Relaxed structures: MgIn2P2

In MgIn2P2, one P atom in 16 was replaced by Si, As or Sn. All runs used one cell of 40 atoms, in which the atoms and the lattice relaxed.

MgIn2P2 (P63/mmc), relaxed in SG4 (VASP):
{"group": "P6_3/mmc", "cell": {"a": 3.901, "c": 16.862}, "sites": [["In", "4f", "1/3", "2/3", 0.6672], ["Mg", "2a", 0, 0, 0], ["P", "4f", "1/3", "2/3", 0.0913]]}

MgIn2P2 (P63/mmc), relaxed in r2SCAN+SOC (our DFT code):
{"group": "P6_3/mmc", "cell": {"a": 3.934, "c": 17.01}, "sites": [["In", "4f", "1/3", "2/3", 0.1676], ["Mg", "2a", 0, 0, 0], ["P", "4f", "1/3", "2/3", 0.5929]]}

MgIn2P2 (P63/mmc), relaxed in HSE06 (our DFT code):
{"group": "P6_3/mmc", "cell": {"a": 3.93, "c": 17.001}, "sites": [["In", "4f", "1/3", "2/3", 0.6674], ["Mg", "2a", 0, 0, 0], ["P", "4f", "1/3", "2/3", 0.093]]}

Si substituting for P in MgIn2P2 (P63/mmc), 1 in 16, relaxed in r2SCAN (our DFT code):
{"group": "P3m1", "cell": {"a": 7.898, "c": 16.975}, "sites": [["In", "1a", 0, 0, 0.1684], ["In", "1a", 0, 0, 0.3338], ["In", "1c", "2/3", "1/3", 0.6674], ["In", "1c", "2/3", "1/3", 0.8331], ["In", "3d", 0.0023, 0.5012, 0.3322], ["In", "3d", 0.1643, 0.3285, 0.6668], ["In", "3d", 0.1684, 0.3369, 0.8322], ["In", "3d", 0.5004, 0.0008, 0.1669], ["Mg", "1b", "1/3", "2/3", 0.0002], ["Mg", "1b", "1/3", "2/3", 0.5018], ["Mg", "3d", 0.3308, 0.1654, 0.999], ["Mg", "3d", 0.3399, 0.1699, 0.5007], ["P", "1a", 0, 0, 0.9055], ["P", "1c", "2/3", "1/3", 0.0926], ["P", "1c", "2/3", "1/3", 0.4053], ["P", "3d", 0.0006, 0.5003, 0.5936], ["P", "3d", 0.1663, 0.3326, 0.0932], ["P", "3d", 0.1671, 0.3341, 0.4069], ["P", "3d", 0.5004, 0.0008, 0.9085], ["Si", "1a", 0, 0, 0.5916]]}

Si substituting for P in MgIn2P2 (P63/mmc), 1 in 16, relaxed in PBEsol (our DFT code):
{"group": "P3m1", "cell": {"a": 7.85, "c": 16.884}, "sites": [["In", "1a", 0, 0, 0.1691], ["In", "1a", 0, 0, 0.3347], ["In", "1c", "2/3", "1/3", 0.6683], ["In", "1c", "2/3", "1/3", 0.8339], ["In", "3d", 0.0047, 0.5023, 0.3318], ["In", "3d", 0.1631, 0.3263, 0.667], ["In", "3d", 0.1685, 0.3369, 0.8323], ["In", "3d", 0.5005, 0.0009, 0.1666], ["Mg", "1b", "1/3", "2/3", 0.0005], ["Mg", "1b", "1/3", "2/3", 0.5022], ["Mg", "3d", 0.3299, 0.1649, 0.9991], ["Mg", "3d", 0.3449, 0.1724, 0.4998], ["P", "1a", 0, 0, 0.9061], ["P", "1c", "2/3", "1/3", 0.0915], ["P", "1c", "2/3", "1/3", 0.4042], ["P", "3d", 0.0006, 0.5003, 0.5937], ["P", "3d", 0.166, 0.332, 0.0926], ["P", "3d", 0.1672, 0.3345, 0.4084], ["P", "3d", 0.5002, 0.0003, 0.9093], ["Si", "1a", 0, 0, 0.5877]]}

Si substituting for P in MgIn2P2 (P63/mmc), 1 in 16, relaxed in SG4 (VASP):
{"group": "P3m1", "cell": {"a": 7.816, "c": 16.86}, "sites": [["In", "1a", 0, 0, 0.1693], ["In", "1a", 0, 0, 0.3354], ["In", "1c", "2/3", "1/3", 0.6687], ["In", "1c", "2/3", "1/3", 0.8345], ["In", "3d", 0.0064, 0.5032, 0.3318], ["In", "3d", 0.1622, 0.3244, 0.6668], ["In", "3d", 0.1684, 0.3368, 0.8325], ["In", "3d", 0.5004, 0.0009, 0.1662], ["Mg", "1b", "1/3", "2/3", 0.0008], ["Mg", "1b", "1/3", "2/3", 0.5027], ["Mg", "3d", 0.3297, 0.1648, 0.9992], ["Mg", "3d", 0.3476, 0.1738, 0.4994], ["P", "1a", 0, 0, 0.9069], ["P", "1c", "2/3", "1/3", 0.0905], ["P", "1c", "2/3", "1/3", 0.4036], ["P", "3d", 0.0001, 0.5, 0.9102], ["P", "3d", 0.0005, 0.5003, 0.5933], ["P", "3d", 0.1658, 0.3315, 0.0918], ["P", "3d", 0.1673, 0.3346, 0.4098], ["Si", "1a", 0, 0, 0.5847]]}

Si substituting for P in MgIn2P2 (P63/mmc), 1 in 16, relaxed in HSE06 (our DFT code):
{"group": "P3m1", "cell": {"a": 7.888, "c": 16.957}, "sites": [["In", "1a", 0, 0, 0.1686], ["In", "1a", 0, 0, 0.3345], ["In", "1c", "2/3", "1/3", 0.6674], ["In", "1c", "2/3", "1/3", 0.8334], ["In", "3d", 0.0028, 0.5014, 0.3323], ["In", "3d", 0.1638, 0.3277, 0.6665], ["In", "3d", 0.1684, 0.3368, 0.8323], ["In", "3d", 0.5005, 0.001, 0.1667], ["Mg", "1b", "1/3", "2/3", 0.0002], ["Mg", "1b", "1/3", "2/3", 0.5021], ["Mg", "3d", 0.3304, 0.1652, 0.999], ["Mg", "3d", 0.3413, 0.1706, 0.5009], ["P", "1a", 0, 0, 0.9054], ["P", "1c", "2/3", "1/3", 0.0925], ["P", "1c", "2/3", "1/3", 0.4049], ["P", "3d", 0.0007, 0.5004, 0.594], ["P", "3d", 0.1662, 0.3324, 0.0933], ["P", "3d", 0.1672, 0.3344, 0.4068], ["P", "3d", 0.5004, 0.0007, 0.9084], ["Si", "1a", 0, 0, 0.5903]]}

As substituting for P in MgIn2P2 (P63/mmc), 1 in 16, relaxed in r2SCAN (our DFT code):
{"group": "P3m1", "cell": {"a": 7.887, "c": 17.035}, "sites": [["As", "1a", 0, 0, 0.5912], ["In", "1a", 0, 0, 0.1683], ["In", "1a", 0, 0, 0.3332], ["In", "1c", "2/3", "1/3", 0.6682], ["In", "1c", "2/3", "1/3", 0.8331], ["In", "3d", 0.0025, 0.5012, 0.3316], ["In", "3d", 0.1675, 0.3349, 0.8331], ["In", "3d", 0.1692, 0.3385, 0.6686], ["In", "3d", 0.5001, 0.0002, 0.1671], ["Mg", "1b", "1/3", "2/3", 0.0005], ["Mg", "1b", "1/3", "2/3", 0.5003], ["Mg", "3d", 0.3324, 0.1662, 0.0001], ["Mg", "3d", 0.3406, 0.1703, 0.4988], ["P", "1a", 0, 0, 0.9064], ["P", "1c", "2/3", "1/3", 0.0928], ["P", "1c", "2/3", "1/3", 0.4051], ["P", "3d", 0.1663, 0.3326, 0.093], ["P", "3d", 0.1671, 0.3342, 0.407], ["P", "3d", 0.5002, 0.0003, 0.908], ["P", "3d", 0.5003, 0.0006, 0.5931]]}

As substituting for P in MgIn2P2 (P63/mmc), 1 in 16, relaxed in PBEsol (our DFT code):
{"group": "P3m1", "cell": {"a": 7.853, "c": 16.904}, "sites": [["As", "1a", 0, 0, 0.5897], ["In", "1a", 0, 0, 0.1683], ["In", "1a", 0, 0, 0.3338], ["In", "1c", "2/3", "1/3", 0.6683], ["In", "1c", "2/3", "1/3", 0.8336], ["In", "3d", 0.0039, 0.5019, 0.3317], ["In", "3d", 0.1676, 0.3351, 0.8333], ["In", "3d", 0.169, 0.338, 0.6683], ["In", "3d", 0.5001, 0.0002, 0.1667], ["Mg", "1b", "1/3", "2/3", 0.0007], ["Mg", "1b", "1/3", "2/3", 0.5007], ["Mg", "3d", 0.332, 0.166, 0.0001], ["Mg", "3d", 0.3431, 0.1716, 0.4985], ["P", "1a", 0, 0, 0.907], ["P", "1c", "2/3", "1/3", 0.092], ["P", "1c", "2/3", "1/3", 0.4046], ["P", "3d", 0.1662, 0.3323, 0.0923], ["P", "3d", 0.1671, 0.3342, 0.4081], ["P", "3d", 0.5001, 0.0002, 0.9088], ["P", "3d", 0.5004, 0.0007, 0.5926]]}

As substituting for P in MgIn2P2 (P63/mmc), 1 in 16, relaxed in SG4 (VASP):
{"group": "P3m1", "cell": {"a": 7.821, "c": 16.879}, "sites": [["As", "1a", 0, 0, 0.5887], ["In", "1a", 0, 0, 0.1683], ["In", "1a", 0, 0, 0.3342], ["In", "1c", "2/3", "1/3", 0.6683], ["In", "1c", "2/3", "1/3", 0.8339], ["In", "3d", 0.0043, 0.5022, 0.3318], ["In", "3d", 0.1677, 0.3353, 0.8335], ["In", "3d", 0.1691, 0.3382, 0.6681], ["In", "3d", 0.5001, 0.0001, 0.1665], ["Mg", "1b", "1/3", "2/3", 0.0008], ["Mg", "1b", "1/3", "2/3", 0.501], ["Mg", "3d", 0.3317, 0.1659, 0.0001], ["Mg", "3d", 0.3432, 0.1716, 0.4984], ["P", "1a", 0, 0, 0.9076], ["P", "1c", "2/3", "1/3", 0.0911], ["P", "1c", "2/3", "1/3", 0.4049], ["P", "3d", 0.166, 0.3321, 0.0915], ["P", "3d", 0.1671, 0.3343, 0.4091], ["P", "3d", 0.5001, 0.0002, 0.9097], ["P", "3d", 0.5005, 0.0009, 0.5918]]}

As substituting for P in MgIn2P2 (P63/mmc), 1 in 16, relaxed in HSE06 (our DFT code):
{"group": "P3m1", "cell": {"a": 7.877, "c": 17.02}, "sites": [["As", "1a", 0, 0, 0.5909], ["In", "1a", 0, 0, 0.1684], ["In", "1a", 0, 0, 0.3338], ["In", "1c", "2/3", "1/3", 0.6683], ["In", "1c", "2/3", "1/3", 0.8335], ["In", "3d", 0.0029, 0.5015, 0.3317], ["In", "3d", 0.1676, 0.3351, 0.8332], ["In", "3d", 0.1692, 0.3383, 0.6684], ["In", "3d", 0.5001, 0.0003, 0.1668], ["Mg", "1b", "1/3", "2/3", 0.0007], ["Mg", "1b", "1/3", "2/3", 0.5005], ["Mg", "3d", 0.3319, 0.166, 0.0001], ["Mg", "3d", 0.3418, 0.1709, 0.4987], ["P", "1a", 0, 0, 0.9061], ["P", "1c", "2/3", "1/3", 0.0928], ["P", "1c", "2/3", "1/3", 0.4047], ["P", "3d", 0.1661, 0.3322, 0.0931], ["P", "3d", 0.1673, 0.3346, 0.407], ["P", "3d", 0.5001, 0.0002, 0.908], ["P", "3d", 0.5004, 0.0008, 0.5933]]}

Sn substituting for P in MgIn2P2 (P63/mmc), 1 in 16, relaxed in r2SCAN (our DFT code):
{"group": "P3m1", "cell": {"a": 7.906, "c": 17.157}, "sites": [["In", "1a", 0, 0, 0.1699], ["In", "1a", 0, 0, 0.3346], ["In", "1c", "2/3", "1/3", 0.6694], ["In", "1c", "2/3", "1/3", 0.8347], ["In", "3d", 0.0093, 0.5047, 0.3288], ["In", "3d", 0.1702, 0.3404, 0.8359], ["In", "3d", 0.1738, 0.3476, 0.6727], ["In", "3d", 0.5005, 0.0011, 0.1656], ["Mg", "1b", "1/3", "2/3", 0.0021], ["Mg", "1b", "1/3", "2/3", 0.501], ["Mg", "3d", 0.3293, 0.1647, 0.0002], ["Mg", "3d", 0.3573, 0.1786, 0.4937], ["P", "1a", 0, 0, 0.9051], ["P", "1c", "2/3", "1/3", 0.0928], ["P", "1c", "2/3", "1/3", 0.399], ["P", "3d", 0.1654, 0.3309, 0.0935], ["P", "3d", 0.1685, 0.3369, 0.4061], ["P", "3d", 0.5007, 0.0015, 0.5935], ["P", "3d", 0.5013, 0.0025, 0.9112], ["Sn", "1a", 0, 0, 0.5878]]}

Sn substituting for P in MgIn2P2 (P63/mmc), 1 in 16, relaxed in PBEsol (our DFT code):
{"group": "P3m1", "cell": {"a": 7.858, "c": 17.058}, "sites": [["In", "1a", 0, 0, 0.1707], ["In", "1a", 0, 0, 0.3357], ["In", "1c", "2/3", "1/3", 0.6707], ["In", "1c", "2/3", "1/3", 0.8357], ["In", "3d", 0.0137, 0.5068, 0.3284], ["In", "3d", 0.1705, 0.341, 0.8361], ["In", "3d", 0.1737, 0.3475, 0.6727], ["In", "3d", 0.5005, 0.0009, 0.1652], ["Mg", "1b", "1/3", "2/3", 0.0026], ["Mg", "1b", "1/3", "2/3", 0.502], ["Mg", "3d", 0.3279, 0.164, 0.0005], ["Mg", "3d", 0.3634, 0.1817, 0.4925], ["P", "1a", 0, 0, 0.9052], ["P", "1c", "2/3", "1/3", 0.0918], ["P", "1c", "2/3", "1/3", 0.3956], ["P", "3d", 0.1649, 0.3299, 0.0929], ["P", "3d", 0.1684, 0.3369, 0.4085], ["P", "3d", 0.501, 0.0021, 0.9121], ["P", "3d", 0.5015, 0.003, 0.5931], ["Sn", "1a", 0, 0, 0.5842]]}

Sn substituting for P in MgIn2P2 (P63/mmc), 1 in 16, relaxed in SG4 (VASP):
{"group": "P3m1", "cell": {"a": 7.818, "c": 17.049}, "sites": [["In", "1a", 0, 0, 0.1718], ["In", "1a", 0, 0, 0.3372], ["In", "1c", "2/3", "1/3", 0.6719], ["In", "1c", "2/3", "1/3", 0.8369], ["In", "3d", 0.017, 0.5085, 0.328], ["In", "3d", 0.171, 0.342, 0.8361], ["In", "3d", 0.1737, 0.3474, 0.6725], ["In", "3d", 0.5004, 0.0008, 0.1647], ["Mg", "1b", "1/3", "2/3", 0.0034], ["Mg", "1b", "1/3", "2/3", 0.5032], ["Mg", "3d", 0.3265, 0.1632, 0.0004], ["Mg", "3d", 0.3675, 0.1837, 0.4915], ["P", "1a", 0, 0, 0.905], ["P", "1c", "2/3", "1/3", 0.0906], ["P", "1c", "2/3", "1/3", 0.3932], ["P", "3d", 0.1642, 0.3283, 0.0923], ["P", "3d", 0.1688, 0.3377, 0.4104], ["P", "3d", 0.5006, 0.0012, 0.9133], ["P", "3d", 0.5024, 0.0048, 0.5925], ["Sn", "1a", 0, 0, 0.5815]]}

Sn substituting for P in MgIn2P2 (P63/mmc), 1 in 16, relaxed in r2SCAN+SOC (our DFT code):
{"group": "P3m1", "cell": {"a": 7.904, "c": 17.151}, "sites": [["In", "1a", 0, 0, 0.1699], ["In", "1a", 0, 0, 0.3345], ["In", "1c", "2/3", "1/3", 0.6694], ["In", "1c", "2/3", "1/3", 0.8346], ["In", "3d", 0.0092, 0.5046, 0.3287], ["In", "3d", 0.1701, 0.3403, 0.8358], ["In", "3d", 0.1739, 0.3477, 0.6728], ["In", "3d", 0.5005, 0.001, 0.1656], ["Mg", "1b", "1/3", "2/3", 0.0021], ["Mg", "1b", "1/3", "2/3", 0.5009], ["Mg", "3d", 0.3295, 0.1648, 0.0003], ["Mg", "3d", 0.357, 0.1785, 0.4937], ["P", "1a", 0, 0, 0.9051], ["P", "1c", "2/3", "1/3", 0.0929], ["P", "1c", "2/3", "1/3", 0.3991], ["P", "3d", 0.1654, 0.3309, 0.0936], ["P", "3d", 0.1684, 0.3369, 0.406], ["P", "3d", 0.5007, 0.0015, 0.5936], ["P", "3d", 0.5013, 0.0025, 0.911], ["Sn", "1a", 0, 0, 0.5879]]}

Sn substituting for P in MgIn2P2 (P63/mmc), 1 in 16, relaxed in HSE06 (our DFT code):
{"group": "P3m1", "cell": {"a": 7.882, "c": 17.192}, "sites": [["In", "1a", 0, 0, 0.171], ["In", "1a", 0, 0, 0.3357], ["In", "1c", "2/3", "1/3", 0.6705], ["In", "1c", "2/3", "1/3", 0.8356], ["In", "3d", 0.0108, 0.5054, 0.328], ["In", "3d", 0.1706, 0.3413, 0.8363], ["In", "3d", 0.1748, 0.3495, 0.6734], ["In", "3d", 0.5006, 0.0011, 0.1651], ["Mg", "1b", "1/3", "2/3", 0.0028], ["Mg", "1b", "1/3", "2/3", 0.5011], ["Mg", "3d", 0.328, 0.164, 0.0005], ["Mg", "3d", 0.3598, 0.1799, 0.4924], ["P", "1a", 0, 0, 0.9043], ["P", "1c", "2/3", "1/3", 0.0925], ["P", "1c", "2/3", "1/3", 0.3973], ["P", "3d", 0.1647, 0.3294, 0.0937], ["P", "3d", 0.1692, 0.3384, 0.4063], ["P", "3d", 0.5011, 0.0021, 0.9115], ["P", "3d", 0.5016, 0.0031, 0.5938], ["Sn", "1a", 0, 0, 0.5868]]}
